Relaxed structures from a DFT study of Ge on In's site at the inversion domain boundary of the type IDB* on (10-10) in InN (P63mc)

They can include metastable forms and reference structures, such as a clean host or a free molecule. Learned potentials proposed many of the starting structures, and made any amorphous part.

A guest at one site (GeIn143N144, charge +1), relaxed in r2SCAN:
288
Lattice="10.6427 0 0 0 11.4441 0 0 0 36.9844" pbc="T T T"
In 0.001 0.005 1.019
In 3.545 0.005 1.019
In 7.095 0.011 0.973
N 0.021 3.551 0.992
N 3.526 3.551 0.992
N 7.095 3.567 0.976
In 0.012 5.735 0.979
In 3.534 5.735 0.979
In 7.095 5.737 0.967
N 3.549 9.29 0.985
N 7.095 9.284 0.978
N 10.641 9.29 0.985
N 5.322 0.715 2
N 8.867 0.715 2
In 1.773 2.849 2.026
In 5.322 2.883 1.989
In 8.868 2.883 1.989
N 5.317 6.413 1.998
N 8.873 6.413 1.998
N 1.773 6.473 2.011
In 1.773 8.64 2
In 5.325 8.581 1.989
In 8.865 8.581 1.989
N 1.773 0.624 2.231
Ge 1.773 0.003 4.037
In 5.3 0.009 4.024
In 8.89 0.009 4.024
N 1.773 3.594 4.038
In 5.309 5.734 4.047
In 8.88 5.734 4.047
In 1.773 5.751 4.041
N 5.321 9.294 4.037
N 8.869 9.294 4.037
N 1.773 9.532 4.04
N 5.301 3.547 4.051
N 8.888 3.547 4.051
N 0.2 0.622 4.934
N 3.346 0.622 4.934
N 7.095 0.699 5.039
In 0.031 2.844 5.034
In 3.515 2.844 5.034
N 0.012 6.476 5.048
N 3.535 6.476 5.048
In 0.007 8.641 5.048
In 3.54 8.641 5.048
In 7.095 2.874 5.053
N 7.095 6.418 5.051
In 7.095 8.586 5.053
In 0.036 0.01 7.088
In 3.51 0.01 7.088
In 7.095 0.011 7.104
N 0.005 3.565 7.066
N 3.542 3.565 7.066
N 7.095 3.578 7.092
In 0.002 5.742 7.1
In 3.545 5.742 7.1
In 7.095 5.742 7.116
N 0.008 9.3 7.096
N 3.539 9.3 7.096
N 7.095 9.293 7.095
N 5.296 0.699 8.041
N 8.893 0.699 8.041
N 1.773 0.712 8.09
In 1.773 2.917 8.104
In 5.317 2.909 8.086
In 8.873 2.909 8.086
N 1.773 6.398 8.1
N 5.314 6.411 8.093
N 8.875 6.411 8.093
In 1.774 8.604 8.108
In 5.319 8.619 8.099
In 8.871 8.619 8.099
In 5.312 0.664 10.233
In 8.878 0.664 10.233
N 5.319 2.868 10.237
N 8.871 2.868 10.237
N 5.32 8.598 10.25
N 8.871 8.598 10.25
In 1.774 0.674 10.263
N 1.774 2.88 10.252
In 1.774 6.382 10.271
In 5.32 6.391 10.264
In 8.87 6.391 10.264
N 1.774 8.589 10.257
In 7.095 3.543 11.239
In 7.095 9.273 11.246
N 3.549 11.435 11.245
N 7.095 11.44 11.222
N 10.642 11.435 11.245
In 3.552 3.546 11.252
In 10.638 3.546 11.252
N 3.551 5.71 11.26
N 7.095 5.708 11.251
N 10.64 5.71 11.26
In 0.001 9.269 11.253
In 3.547 9.269 11.253
In 3.55 0.689 13.309
In 7.096 0.69 13.294
In 10.641 0.689 13.309
N -0.001 2.856 13.299
N 3.549 2.857 13.299
N 7.096 2.857 13.29
In 0 6.412 13.318
In 3.549 6.412 13.318
In 7.096 6.412 13.311
N 0 8.58 13.301
N 3.548 8.58 13.301
N 7.096 8.581 13.294
In 1.774 3.544 14.329
In 5.324 3.544 14.327
In 8.867 3.544 14.327
N 1.774 5.716 14.327
N 5.324 5.716 14.326
N 8.867 5.716 14.326
In 1.774 9.267 14.331
In 5.324 9.267 14.329
In 8.868 9.267 14.329
N 1.774 11.439 14.319
N 5.326 11.439 14.316
N 8.865 11.439 14.316
In 1.774 0.684 16.378
In 5.324 0.684 16.376
In 8.868 0.684 16.376
N 1.774 2.855 16.374
N 5.323 2.855 16.372
N 8.869 2.855 16.372
In 1.774 6.406 16.384
In 5.323 6.406 16.382
In 8.869 6.406 16.382
N 1.774 8.577 16.376
N 5.323 8.578 16.374
N 8.869 8.578 16.374
In 0 3.544 17.404
In 3.549 3.544 17.404
In 7.096 3.544 17.405
N 0 5.716 17.402
N 3.549 5.716 17.402
N 7.096 5.716 17.403
In 0 9.267 17.405
In 3.549 9.267 17.405
In 7.096 9.267 17.406
N -0.001 11.439 17.398
N 3.55 11.439 17.398
N 7.096 11.438 17.399
In 0 0.685 19.453
In 3.549 0.685 19.453
In 7.096 0.685 19.454
N 0.001 2.856 19.451
N 3.549 2.856 19.451
N 7.096 2.856 19.451
In 0.001 6.407 19.456
In 3.549 6.407 19.456
In 7.096 6.407 19.456
N 0.001 8.578 19.452
N 3.549 8.578 19.452
N 7.096 8.578 19.452
In 1.775 3.547 20.478
In 5.322 3.547 20.478
In 8.87 3.547 20.478
N 1.775 5.718 20.479
N 5.322 5.718 20.48
N 8.87 5.718 20.48
In 1.775 9.27 20.479
In 5.322 9.27 20.479
In 8.87 9.27 20.479
N 1.775 11.441 20.477
N 5.322 11.441 20.478
N 8.87 11.441 20.478
In 1.775 0.687 22.531
In 5.322 0.687 22.531
In 8.87 0.687 22.531
N 1.775 2.859 22.529
N 5.322 2.859 22.529
N 8.87 2.859 22.529
In 1.775 6.409 22.531
In 5.322 6.409 22.531
In 8.87 6.409 22.531
N 1.775 8.582 22.53
N 5.322 8.581 22.53
N 8.87 8.581 22.53
In 0.001 3.555 23.547
In 3.548 3.555 23.547
In 7.096 3.555 23.547
In 0.001 9.278 23.548
In 3.548 9.278 23.548
In 7.096 9.277 23.548
N 0.001 0.002 23.557
N 3.548 0.002 23.557
N 7.096 0.002 23.557
N 0.001 5.724 23.556
N 3.548 5.724 23.556
N 7.096 5.724 23.556
In 0 0.691 25.613
In 3.549 0.691 25.613
In 7.096 0.691 25.613
N 0 2.857 25.601
N 3.549 2.857 25.601
N 7.096 2.857 25.601
In 0 6.414 25.612
In 3.549 6.414 25.612
In 7.096 6.414 25.612
N 0 8.58 25.602
N 3.549 8.58 25.602
N 7.096 8.58 25.602
N 1.774 0.02 26.61
N 5.322 0.02 26.613
N 8.869 0.02 26.613
In 1.774 3.534 26.6
In 5.322 3.533 26.601
In 8.869 3.533 26.601
N 1.774 5.741 26.608
N 5.322 5.741 26.609
N 8.869 5.741 26.609
In 1.774 9.256 26.601
In 5.322 9.257 26.602
In 8.869 9.257 26.602
In 1.774 0.041 28.769
In 5.323 0.041 28.772
In 8.867 0.041 28.772
N 1.774 3.556 28.767
N 5.323 3.555 28.768
N 8.868 3.555 28.768
In 1.774 5.763 28.765
In 5.322 5.763 28.767
In 8.868 5.763 28.766
N 1.774 9.278 28.768
N 5.322 9.278 28.769
N 8.868 9.278 28.769
N 0 0.715 29.78
N 3.547 0.715 29.78
N 7.095 0.715 29.789
In 0 2.881 29.754
In 3.548 2.881 29.754
In 7.095 2.881 29.758
N 0 6.438 29.773
N 3.548 6.438 29.773
N 7.095 6.438 29.777
In 0 8.604 29.755
In 3.548 8.604 29.755
In 7.095 8.605 29.759
In 0.001 0.013 31.824
In 3.547 0.013 31.824
In 7.095 0.015 31.836
N 0 3.567 31.819
N 3.548 3.567 31.819
N 7.095 3.566 31.825
In 0 5.735 31.817
In 3.548 5.735 31.817
In 7.095 5.735 31.821
N 0 9.29 31.82
N 3.547 9.29 31.82
N 7.095 9.291 31.825
In 1.774 2.878 32.832
In 5.319 2.878 32.837
In 8.871 2.878 32.837
N 1.774 6.429 32.842
N 5.32 6.43 32.846
N 8.87 6.43 32.846
In 1.774 8.6 32.833
In 5.32 8.602 32.837
In 8.87 8.602 32.836
N 1.774 0.706 32.858
N 5.315 0.706 32.863
N 8.875 0.706 32.863
In 1.773 0.01 34.897
In 5.309 0.017 34.907
In 8.881 0.017 34.907
N 1.773 3.565 34.891
N 5.316 3.563 34.899
N 8.874 3.563 34.899
In 1.774 5.736 34.882
In 5.319 5.736 34.886
In 8.871 5.735 34.886
N 1.773 9.285 34.895
N 5.316 9.291 34.898
N 8.874 9.291 34.898
N 7.095 0.704 35.922
In 0.006 2.877 35.913
In 3.541 2.877 35.913
In 7.095 2.874 35.905
N 0.002 6.422 35.922
N 3.545 6.422 35.922
N 7.095 6.428 35.912
In 0.002 8.593 35.91
In 3.545 8.593 35.91
In 7.095 8.598 35.903
N 0.019 0.703 35.967
N 3.528 0.703 35.967

A guest at one site (GeIn143N144, charge +1), relaxed in r2SCAN:
288
Lattice="10.6427 0 0 0 11.4441 0 0 0 36.9844" pbc="T T T"
In 0.005 0.05 0.973
In 3.54 0.05 0.973
N 7.094 3.549 0.986
In 0.03 5.7 0.986
In 3.515 5.7 0.986
In 7.094 5.728 0.966
N 0.011 9.325 0.978
N 3.534 9.325 0.978
N 7.094 9.267 0.975
In 7.094 11.439 0.969
N 0.199 3.473 1.091
N 3.346 3.473 1.091
N 5.32 0.699 1.991
N 8.868 0.699 1.991
N 1.773 0.938 1.987
Ge 1.773 2.852 1.989
In 5.299 2.858 2.004
In 8.889 2.858 2.004
N 1.773 6.444 1.988
N 5.301 6.396 1.977
N 8.887 6.396 1.977
In 1.773 8.6 1.986
In 5.309 8.582 1.981
In 8.879 8.582 1.981
N 1.773 3.478 3.793
In 1.773 0.049 4.028
N 5.322 3.568 4.026
N 8.867 3.568 4.026
In 1.773 5.705 4.002
In 5.321 5.738 4.04
In 8.867 5.737 4.04
N 1.773 9.326 4.015
N 5.316 9.266 4.029
N 8.872 9.266 4.029
In 5.324 11.436 4.04
In 8.864 11.436 4.04
N 3.548 0.7 5.042
N 7.094 0.693 5.048
N 10.64 0.7 5.042
In 0.001 2.855 5
In 3.544 2.855 5
In 7.094 2.86 5.047
N 0.02 6.404 5.036
N 3.525 6.404 5.036
In 0.012 8.585 5.042
In 3.534 8.585 5.042
N 7.094 6.42 5.052
In 7.094 8.586 5.054
N 0.019 3.568 7.036
N 3.527 3.568 7.037
In 0.001 0.009 7.11
In 3.545 0.009 7.11
In 7.094 0.014 7.117
N 7.094 3.57 7.083
In 0.006 5.737 7.109
In 3.54 5.737 7.109
In 7.094 5.734 7.118
N 0.002 9.288 7.083
N 3.544 9.288 7.083
N 7.094 9.293 7.093
N 1.773 0.687 8.093
N 5.316 0.694 8.088
N 8.873 0.694 8.088
In 1.773 2.891 8.085
In 5.308 2.899 8.075
In 8.881 2.899 8.075
N 1.773 6.411 8.1
N 5.315 6.408 8.093
N 8.874 6.408 8.093
In 1.773 8.62 8.102
In 5.318 8.618 8.097
In 8.871 8.618 8.097
N 1.774 2.885 10.238
N 5.316 2.89 10.231
N 8.874 2.891 10.231
In 1.774 0.676 10.264
In 5.32 0.682 10.259
In 8.871 0.682 10.259
In 1.774 6.399 10.27
In 5.319 6.397 10.266
In 8.871 6.397 10.266
N 1.774 8.606 10.254
N 5.321 8.603 10.25
N 8.87 8.603 10.25
In 0.001 3.557 11.247
In 3.546 3.557 11.247
In 7.095 3.557 11.236
In 7.095 9.281 11.248
N 3.549 0.002 11.256
N 7.095 0.004 11.251
N 10.641 0.002 11.256
N 0 5.721 11.261
N 3.547 5.721 11.261
N 7.095 5.721 11.256
In 3.549 9.28 11.253
In 10.642 9.28 11.253
In 0 0.7 13.316
In 3.548 0.7 13.316
In 7.095 0.701 13.312
N 0.001 2.868 13.297
N 3.548 2.868 13.297
N 7.095 2.869 13.289
In 0 6.423 13.319
In 3.548 6.423 13.319
In 7.095 6.423 13.314
N 0 8.591 13.303
N 3.548 8.591 13.303
N 7.095 8.591 13.299
N 1.774 0.005 14.328
N 5.323 0.005 14.327
N 8.868 0.005 14.327
In 1.774 3.555 14.33
In 5.323 3.555 14.326
In 8.868 3.555 14.326
N 1.774 5.726 14.33
N 5.323 5.726 14.328
N 8.868 5.726 14.328
In 1.774 9.277 14.332
In 5.323 9.277 14.331
In 8.868 9.277 14.331
In 1.774 0.694 16.384
In 5.322 0.694 16.383
In 8.869 0.694 16.383
N 1.774 2.865 16.376
N 5.322 2.865 16.374
N 8.869 2.865 16.374
In 1.774 6.415 16.385
In 5.322 6.415 16.384
In 8.869 6.415 16.384
N 1.774 8.587 16.379
N 5.322 8.586 16.378
N 8.869 8.586 16.378
N 0 0.003 17.404
N 3.549 0.003 17.404
N 7.096 0.003 17.405
In 0 3.553 17.405
In 3.549 3.553 17.405
In 7.096 3.553 17.405
N 0 5.724 17.406
N 3.549 5.724 17.406
N 7.096 5.724 17.406
In 0 9.275 17.407
In 3.548 9.275 17.407
In 7.096 9.275 17.407
In 0.001 0.692 19.457
In 3.548 0.692 19.457
In 7.096 0.692 19.457
N 0.001 2.863 19.454
N 3.548 2.863 19.454
N 7.096 2.863 19.454
In 0.001 6.414 19.458
In 3.548 6.414 19.458
In 7.096 6.414 19.458
N 0.001 8.585 19.455
N 3.548 8.585 19.455
N 7.096 8.585 19.455
N 1.774 0.003 20.482
N 5.322 0.003 20.482
N 8.87 0.003 20.482
In 1.774 3.553 20.481
In 5.322 3.553 20.48
In 8.87 3.553 20.48
N 1.774 5.724 20.483
N 5.322 5.724 20.483
N 8.869 5.724 20.483
In 1.774 9.276 20.48
In 5.322 9.276 20.48
In 8.87 9.276 20.48
In 1.774 0.692 22.533
In 5.322 0.692 22.532
In 8.869 0.692 22.532
N 1.774 2.864 22.534
N 5.322 2.864 22.533
N 8.869 2.864 22.533
In 1.774 6.414 22.534
In 5.322 6.414 22.533
In 8.869 6.414 22.533
N 1.774 8.586 22.532
N 5.322 8.586 22.532
N 8.869 8.586 22.532
In 7.096 3.559 23.55
In 0 9.281 23.548
In 3.548 9.281 23.548
In 7.096 9.281 23.548
N 0 0.005 23.559
N 3.548 0.005 23.559
N 7.096 0.005 23.559
In 0 3.559 23.55
In 3.549 3.559 23.55
N 0 5.727 23.56
N 3.548 5.727 23.56
N 7.096 5.727 23.56
In 0 0.694 25.613
In 3.549 0.694 25.613
In 7.095 0.694 25.612
N 3.549 2.86 25.607
N 7.095 2.859 25.606
N 10.642 2.86 25.607
In 0 6.415 25.614
In 3.549 6.415 25.614
In 7.095 6.415 25.614
N 0 8.58 25.604
N 3.549 8.58 25.604
N 7.095 8.58 25.603
N 1.774 0.021 26.61
N 5.322 0.021 26.611
N 8.869 0.021 26.611
In 1.774 3.534 26.604
In 5.323 3.534 26.607
In 8.868 3.534 26.607
N 1.774 5.741 26.612
N 5.322 5.741 26.614
N 8.869 5.741 26.614
In 1.774 9.258 26.599
In 5.322 9.258 26.601
In 8.869 9.258 26.601
In 1.774 0.041 28.765
In 5.323 0.042 28.768
In 8.866 0.042 28.768
N 1.774 3.556 28.774
N 5.326 3.556 28.778
N 8.864 3.556 28.778
In 1.774 5.763 28.767
In 5.323 5.763 28.77
In 8.867 5.763 28.77
N 1.774 9.278 28.767
N 5.323 9.278 28.769
N 8.867 9.278 28.769
N -0.001 0.714 29.775
N 3.548 0.714 29.775
N 7.095 0.715 29.783
In 3.549 2.88 29.758
In 7.095 2.881 29.775
In 10.641 2.88 29.758
N 0 6.436 29.777
N 3.547 6.436 29.777
N 7.095 6.435 29.786
In -0.001 8.602 29.751
In 3.548 8.602 29.751
In 7.095 8.602 29.757
In 3.549 0.008 31.816
In 7.094 0.01 31.825
In 10.64 0.008 31.816
N 3.549 3.561 31.829
N 10.64 3.561 31.829
In 3.548 5.729 31.817
In 7.094 5.729 31.828
In 10.641 5.729 31.817
N 3.548 9.284 31.818
N 7.094 9.284 31.826
N 10.641 9.284 31.818
N 7.094 3.559 31.854
N 1.773 0.699 32.843
In 1.773 2.87 32.832
N 1.773 6.423 32.843
In 1.773 8.594 32.826
In 5.319 8.592 32.834
In 8.87 8.592 32.834
N 5.318 0.702 32.851
N 8.871 0.702 32.851
In 5.312 2.872 32.86
In 8.877 2.872 32.86
N 5.317 6.418 32.853
N 8.872 6.418 32.853
In 5.317 0 34.887
In 8.871 0 34.887
N 1.773 3.568 34.892
N 5.296 3.554 34.943
N 8.892 3.554 34.943
In 1.773 5.738 34.88
In 5.316 5.729 34.893
In 8.872 5.729 34.893
N 1.773 9.266 34.891
N 5.314 9.274 34.895
N 8.874 9.274 34.895
In 1.773 11.435 34.875
N 0.007 0.698 35.912
N 3.538 0.698 35.912
N 7.094 0.688 35.913
In 0.037 2.856 35.93
In 3.508 2.856 35.93
In 7.094 2.855 35.916
N 0.003 6.403 35.937
N 3.542 6.403 35.937
N 7.094 6.415 35.911
In 0.001 8.587 35.918
In 3.544 8.587 35.918
In 7.094 8.586 35.902

A guest at one site (GeIn143N144, charge +1), relaxed in r2SCAN:
288
Lattice="10.6427 0 0 0 11.4441 0 0 0 36.9844" pbc="T T T"
In 3.526 11.443 0.949
In 7.117 11.443 0.949
N 3.529 3.537 0.978
N 7.114 3.537 0.978
N 0 3.585 0.966
In 0 5.741 0.967
In 3.536 5.724 0.973
In 7.107 5.724 0.973
N 3.547 9.284 0.964
N 7.096 9.284 0.964
N 0 9.523 0.967
Ge 0 11.437 0.964
N 1.573 0.614 1.863
N 9.07 0.614 1.863
N 5.321 0.69 1.967
In 1.742 2.84 1.968
In 8.901 2.84 1.968
In 5.321 2.868 1.988
N 5.321 6.408 1.979
N 1.762 6.466 1.976
N 8.881 6.466 1.976
In 1.767 8.634 1.981
In 5.321 8.579 1.985
In 8.876 8.634 1.981
In 1.736 0 4.01
In 8.907 0 4.009
N 1.769 3.546 4.001
N 8.874 3.546 4.001
N 5.322 3.558 4.027
In 1.771 5.731 4.022
In 5.322 5.73 4.038
In 8.872 5.731 4.022
N 1.766 9.285 4.027
N 5.322 9.275 4.026
N 8.877 9.285 4.027
In 5.322 11.442 4.024
N 0 0.711 5.046
N 3.523 0.696 4.994
N 7.12 0.696 4.994
In 3.543 2.868 5.038
In 7.1 2.868 5.038
N 0 6.408 5.047
N 3.541 6.416 5.042
N 7.102 6.416 5.042
In 3.545 8.584 5.046
In 7.098 8.584 5.046
In 0 2.877 5.052
In 0 8.574 5.058
In 0 0.016 7.113
In 3.54 0.019 7.085
In 7.103 0.019 7.085
N 0 3.575 7.09
N 3.544 3.571 7.079
N 7.099 3.571 7.079
In 0 5.74 7.119
In 3.546 5.738 7.111
In 7.097 5.738 7.111
N 0 9.295 7.091
N 3.546 9.298 7.082
N 7.098 9.298 7.082
N 1.777 0.694 8.087
N 5.322 0.695 8.06
N 8.866 0.694 8.087
In 1.775 2.901 8.099
In 5.322 2.903 8.086
In 8.868 2.901 8.099
N 1.775 6.416 8.098
N 5.322 6.417 8.09
N 8.868 6.416 8.098
In 1.776 8.624 8.102
In 5.322 8.627 8.094
In 8.867 8.624 8.102
In 5.322 0.669 10.242
N 5.322 2.876 10.24
N 5.322 8.604 10.248
In 1.776 0.672 10.26
In 8.868 0.672 10.26
N 1.774 2.879 10.251
N 8.869 2.879 10.251
In 1.775 6.396 10.268
In 5.322 6.398 10.261
In 8.869 6.396 10.268
N 1.775 8.603 10.255
N 8.869 8.603 10.255
In 3.551 3.552 11.248
In 7.093 3.552 11.248
In 0 3.553 11.252
N 0 5.718 11.26
N 3.55 5.717 11.258
N 7.093 5.717 11.258
In 0 9.276 11.254
In 3.549 9.276 11.252
In 7.094 9.276 11.252
N 0 11.442 11.254
N 3.552 11.442 11.25
N 7.091 11.442 11.25
In 0 0.697 13.314
In 3.55 0.697 13.311
In 7.094 0.697 13.311
N 0 2.865 13.302
N 3.549 2.865 13.3
N 7.095 2.865 13.3
In 0 6.419 13.318
In 3.549 6.418 13.316
In 7.095 6.418 13.316
N 0 8.587 13.304
N 3.549 8.587 13.303
N 7.095 8.587 13.303
N 1.776 0.002 14.326
N 5.322 0.001 14.328
N 8.868 0.002 14.326
In 1.775 3.551 14.33
In 5.322 3.551 14.331
In 8.868 3.551 14.33
N 1.775 5.723 14.33
N 5.322 5.723 14.33
N 8.869 5.723 14.33
In 1.775 9.274 14.332
In 5.322 9.274 14.333
In 8.869 9.274 14.332
In 1.775 0.691 16.382
In 5.322 0.691 16.383
In 8.869 0.691 16.382
N 1.775 2.862 16.378
N 5.322 2.862 16.379
N 8.869 2.862 16.378
In 1.774 6.413 16.384
In 5.322 6.413 16.385
In 8.869 6.413 16.384
N 1.774 8.584 16.38
N 5.322 8.584 16.38
N 8.869 8.584 16.38
N 0 0.001 17.405
N 3.548 0.001 17.406
N 7.096 0.001 17.406
In 0 3.551 17.406
In 3.548 3.551 17.407
In 7.096 3.551 17.407
N 0 5.723 17.406
N 3.548 5.723 17.407
N 7.096 5.722 17.407
In 0 9.274 17.407
In 3.548 9.273 17.408
In 7.096 9.273 17.408
In 0 0.69 19.457
In 3.548 0.691 19.457
In 7.096 0.691 19.458
N 0 2.862 19.456
N 3.548 2.862 19.456
N 7.096 2.862 19.456
In 0 6.413 19.457
In 3.548 6.413 19.458
In 7.096 6.413 19.458
N 0 8.584 19.457
N 3.548 8.584 19.457
N 7.096 8.584 19.457
N 1.774 0.002 20.485
N 5.322 0.002 20.485
N 8.869 0.002 20.485
In 1.774 3.553 20.48
In 5.322 3.553 20.48
In 8.869 3.553 20.48
N 1.774 5.724 20.484
N 5.322 5.724 20.484
N 8.869 5.724 20.484
In 1.774 9.275 20.481
In 5.322 9.275 20.481
In 8.869 9.275 20.481
In 1.775 0.692 22.535
In 5.322 0.692 22.535
In 8.869 0.692 22.535
N 1.775 2.864 22.533
N 5.322 2.864 22.533
N 8.869 2.864 22.533
In 1.775 6.414 22.533
In 5.322 6.414 22.533
In 8.869 6.414 22.533
N 1.775 8.586 22.534
N 5.322 8.586 22.534
N 8.869 8.586 22.534
In 0 3.56 23.547
In 3.548 3.56 23.549
In 7.095 3.56 23.549
In 0 9.282 23.549
N 0 0.006 23.562
N 3.549 0.006 23.565
N 7.095 0.006 23.565
N 0 5.728 23.56
N 3.548 5.728 23.561
N 7.095 5.728 23.561
In 3.548 9.282 23.55
In 7.095 9.282 23.55
In 0 0.694 25.615
In 3.549 0.694 25.619
In 7.094 0.694 25.619
N 0 2.859 25.603
N 3.549 2.859 25.605
N 7.094 2.859 25.605
In 0 6.417 25.612
In 3.549 6.417 25.614
In 7.094 6.417 25.614
N 0 8.583 25.605
N 3.55 8.583 25.607
N 7.094 8.583 25.607
N 1.774 0.023 26.618
N 5.322 0.026 26.627
N 8.87 0.023 26.618
In 1.774 3.536 26.599
In 5.322 3.535 26.603
In 8.869 3.536 26.599
N 1.774 5.743 26.611
N 5.322 5.742 26.614
N 8.869 5.743 26.611
In 1.774 9.259 26.602
In 5.322 9.262 26.607
In 8.869 9.259 26.602
In 1.773 0.038 28.773
In 5.322 0.04 28.786
In 8.87 0.038 28.773
N 1.774 3.553 28.768
N 5.322 3.552 28.774
N 8.869 3.553 28.768
In 1.774 5.762 28.765
In 5.322 5.762 28.77
In 8.869 5.762 28.765
N 1.774 9.276 28.771
N 5.322 9.278 28.777
N 8.869 9.276 28.771
N 0 0.711 29.791
N 3.542 0.711 29.797
N 7.101 0.711 29.797
In 0 2.877 29.751
In 3.545 2.877 29.756
In 7.098 2.877 29.756
N 0 6.434 29.776
N 3.546 6.435 29.779
N 7.097 6.435 29.779
In 0 8.599 29.753
In 3.546 8.601 29.757
In 7.097 8.601 29.757
In 0 0.001 31.831
In 3.536 0.008 31.84
In 7.107 0.008 31.84
N 0 3.559 31.818
N 3.542 3.557 31.826
N 7.1 3.557 31.826
In 0 5.727 31.815
In 3.545 5.726 31.819
In 7.098 5.726 31.819
N 0 9.28 31.823
N 3.542 9.285 31.825
N 7.1 9.285 31.825
N 5.321 0.698 32.849
In 1.768 2.872 32.838
In 5.321 2.869 32.829
In 8.875 2.872 32.838
N 1.771 6.417 32.849
N 5.321 6.422 32.839
N 8.872 6.417 32.849
In 1.772 8.588 32.835
In 5.321 8.593 32.828
In 8.871 8.588 32.835
N 1.754 0.697 32.895
N 8.889 0.697 32.895
In 5.322 0.002 34.885
N 1.752 3.543 34.903
N 8.89 3.543 34.903
N 5.321 3.559 34.887
In 1.761 5.727 34.89
In 5.321 5.728 34.878
In 8.882 5.727 34.89
N 1.775 9.283 34.896
N 5.321 9.276 34.889
N 8.868 9.283 34.896
In 1.772 11.442 34.931
In 8.871 11.441 34.931
N 3.549 0.706 35.912
N 7.094 0.706 35.912
In 0 2.842 35.939
In 3.548 2.876 35.901
In 7.094 2.876 35.901
N 3.544 6.405 35.909
N 7.099 6.405 35.909
N 0 6.465 35.923
In 0 8.632 35.912
In 3.551 8.574 35.901
In 7.092 8.574 35.901
N 0 0.616 36.145
